Relaxed crystal structures

KSeO2F (P21/m), relaxed in r2SCAN:
{"group": "P2_1/m", "cell": {"a": 4.531, "b": 5.993, "c": 7.166, "beta": 109.57}, "sites": [["K", "2e", 0.154, 0.25, 0.3238], ["Se", "2e", 0.4381, 0.25, 0.8476], ["O", "4f", 0.3616, 0.0301, 0.7027], ["F", "2e", 0.0647, 0.25, 0.9118]]}

KSeO2Cl (P21/m), relaxed in r2SCAN:
{"group": "P2_1/m", "cell": {"a": 5.213, "b": 5.761, "c": 8.424, "beta": 117.7}, "sites": [["K", "2e", 0.1364, 0.25, 0.3281], ["Se", "2e", 0.485, 0.25, 0.7967], ["O", "4f", 0.3858, 0.0216, 0.6661], ["Cl", "2e", 1.0878, 0.25, 0.8933]]}

KTeO2F (P21/m), relaxed in r2SCAN:
{"group": "P2_1/m", "cell": {"a": 4.484, "b": 6.194, "c": 7.854, "beta": 111.9}, "sites": [["K", "2e", 0.1638, 0.25, 0.3614], ["Te", "2e", 0.4824, 0.25, 0.8579], ["O", "4f", 0.3851, 0.0208, 0.7022], ["F", "2e", 0.0477, 0.25, 0.8867]]}

KLiNb2O6 (R3), relaxed in r2SCAN:
{"group": "R3", "cell": {"a": 5.564, "c": 14.035}, "sites": [["K", "3a", 0, 0, 0.27], ["Li", "3a", 0, 0, 0.8244], ["Nb", "3a", 0, 0, 0.0269], ["Nb", "3a", 0, 0, 0.5225], ["O", "9b", 0.1149, 0.3332, 0.0922], ["O", "9b", 0.6574, 0.8511, 0.5872]]}

KTeO2F (Cc), relaxed in r2SCAN:
{"group": "Ia", "cell": {"a": 6.348, "b": 6.516, "c": 9.056, "beta": 93.46}, "sites": [["K", "4a", 0.48, 0.2814, 0.24], ["Te", "4a", -0.0031, 0.2485, -0.0133], ["O", "4a", 0.1696, 0.4593, 0.0515], ["O", "4a", 0.1947, 0.0604, 0.9364], ["F", "4a", 0.97, 0.1337, 0.1926]]}

KBiOF2 (P4/nmm), relaxed in r2SCAN:
{"group": "P4/nmm", "origin": 2, "cell": {"a": 3.726, "c": 11.77}, "sites": [["K", "2c", 0.25, 0.25, 0.3918], ["Bi", "2c", 0.25, 0.25, 0.89], ["O", "2a", 0.75, 0.25, 0], ["F", "2c", 0.25, 0.25, 0.1756], ["F", "2c", 0.25, 0.25, 0.6209]]}

KCl3·2H2O (P-1), relaxed in r2SCAN:
{"group": "P-1", "cell": {"a": 8.018, "b": 6.207, "c": 3.959, "alpha": 76.68, "beta": 106.94, "gamma": 119.1}, "sites": [["K", "1a", 0, 0, 0], ["Cl", "1d", 0.5, 0, 0], ["Cl", "2i", 0.195, 0.7222, 0.7305], ["O", "2i", 0.2621, 0.3072, 0.5102], ["H", "2i", 0.3793, 0.3021, 0.6597], ["H", "2i", 0.2681, 0.462, 0.5395]]}

KSeO2F (Cc), relaxed in r2SCANh:
{"group": "Ia", "cell": {"a": 6.287, "b": 6.438, "c": 8.728, "beta": 86.35}, "sites": [["K", "4a", 0.505, 0.2715, 0.268], ["Se", "4a", 0.0244, 0.2381, 0.0288], ["O", "4a", 0.1918, 0.4196, 0.0736], ["O", "4a", 0.1729, 0.0419, 0.97], ["F", "4a", 0.9513, 0.1413, 0.2317]]}

KSeO2F (Pc), relaxed in r2SCANh:
{"group": "Pa", "cell": {"a": 6.448, "b": 6.131, "c": 4.404, "beta": 90.6}, "sites": [["K", "2a", 0.507, 0.2189, 0.539], ["Se", "2a", 0.0088, 0.2715, 0.0372], ["O", "2a", 0.1112, 0.515, 1.0487], ["O", "2a", 0.203, 0.0983, 1.0362], ["F", "2a", 0.9477, 0.2451, 0.4585]]}

KSeO2F (Pc), relaxed in r2SCAN:
{"group": "Pa", "cell": {"a": 6.459, "b": 6.128, "c": 4.415, "beta": 90.18}, "sites": [["K", "2a", 0.507, 0.2187, 0.539], ["Se", "2a", 0.0098, 0.2714, 0.0383], ["O", "2a", 0.1128, 0.5161, 0.0477], ["O", "2a", 0.2042, 0.0969, 0.0366], ["F", "2a", 0.9465, 0.2455, 0.4657]]}
